Relaxed crystal structures

PaCuSi (P63/mmc), relaxed in r2SCAN:
{"group": "P6_3/mmc", "cell": {"a": 3.991, "c": 7.931}, "sites": [["Pa", "2a", 0, 0, 0], ["Cu", "2c", "1/3", "2/3", 0.25], ["Si", "2d", "1/3", "2/3", 0.75]]}

TaIrSi (F-43m), relaxed in r2SCAN:
{"group": "F-43m", "cell": {"a": 5.917}, "sites": [["Ta", "4a", 0, 0, 0], ["Si", "4b", 0.5, 0.5, 0.5], ["Ir", "4c", 0.25, 0.25, 0.25]]}

WOsSi (F-43m), relaxed in r2SCAN:
{"group": "F-43m", "cell": {"a": 5.839}, "sites": [["W", "4a", 0, 0, 0], ["Si", "4b", 0.5, 0.5, 0.5], ["Os", "4c", 0.25, 0.25, 0.25]]}

NbIrSi (F-43m), relaxed in r2SCAN:
{"group": "F-43m", "cell": {"a": 5.919}, "sites": [["Nb", "4a", 0, 0, 0], ["Si", "4b", 0.5, 0.5, 0.5], ["Ir", "4c", 0.25, 0.25, 0.25]]}

PaIrSi (F-43m), relaxed in r2SCAN:
{"group": "F-43m", "cell": {"a": 6.363}, "sites": [["Pa", "4a", 0, 0, 0], ["Si", "4b", 0.5, 0.5, 0.5], ["Ir", "4c", 0.25, 0.25, 0.25]]}

ThPtSi (F-43m), no spin, relaxed in r2SCAN:
{"group": "F-43m", "cell": {"a": 6.579}, "sites": [["Th", "4a", 0, 0, 0], ["Si", "4b", 0.5, 0.5, 0.5], ["Pt", "4c", 0.25, 0.25, 0.25]]}

TaIrSi (F-43m), relaxed in r2SCANh:
{"group": "F-43m", "cell": {"a": 5.905}, "sites": [["Ta", "4a", 0, 0, 0], ["Si", "4b", 0.5, 0.5, 0.5], ["Ir", "4c", 0.25, 0.25, 0.25]]}

IrSiTe (Pbca), relaxed in r2SCAN:
{"group": "Pbca", "cell": {"a": 6.293, "b": 6.283, "c": 11.644}, "sites": [["Ir", "8c", 0.0118, 0.1185, 0.1061], ["Si", "8c", 0.1517, 0.7709, 0.0683], ["Te", "8c", 0.8873, 0.5103, 0.1744]]}

IrSiTe (P21/c), relaxed in r2SCANh:
{"group": "P2_1/c", "cell": {"a": 6.333, "b": 6.27, "c": 6.344, "beta": 113.63}, "sites": [["Ir", "4e", 0.2885, 0.0152, 0.2941], ["Si", "4e", 0.3566, 0.3524, 0.1674], ["Te", "4e", 0.1601, 0.6185, 0.3588]]}

IrSiPo (P21/c), relaxed in r2SCANh:
{"group": "P2_1/c", "cell": {"a": 6.503, "b": 6.398, "c": 6.457, "beta": 113.69}, "sites": [["Ir", "4e", 0.2977, 0.0223, 0.2955], ["Si", "4e", 0.3643, 0.3463, 0.1611], ["Po", "4e", 0.1584, 0.619, 0.3524]]}

TaCoSi (F-43m), relaxed in r2SCANh:
{"group": "F-43m", "cell": {"a": 5.575}, "sites": [["Ta", "4a", 0, 0, 0], ["Si", "4b", 0.5, 0.5, 0.5], ["Co", "4c", 0.25, 0.25, 0.25]]}

OsSiTe (P21/c), relaxed in r2SCANh:
{"group": "P2_1/c", "cell": {"a": 6.421, "b": 6.404, "c": 6.402, "beta": 122.57}, "sites": [["Os", "4e", 0.261, 0.0072, 0.246], ["Si", "4e", 0.3537, 0.3394, 0.1438], ["Te", "4e", 0.1649, 0.6177, 0.3161]]}

LiSiB (P-6m2), relaxed in r2SCAN:
{"group": "P-6m2", "cell": {"a": 3.516, "c": 5.905}, "sites": [["Li", "1a", 0, 0, 0], ["Li", "1b", 0, 0, 0.5], ["B", "2h", "1/3", "2/3", 0.1716], ["Si", "2i", "2/3", "1/3", 0.2777]]}

LiSiB (Pnma), relaxed in r2SCAN:
{"group": "Pnma", "cell": {"a": 6.096, "b": 3.458, "c": 6.034}, "sites": [["Li", "4c", 0.0326, 0.25, 0.1643], ["Si", "4c", 0.1561, 0.25, 0.5826], ["B", "4c", 0.3052, 0.25, 0.894]]}
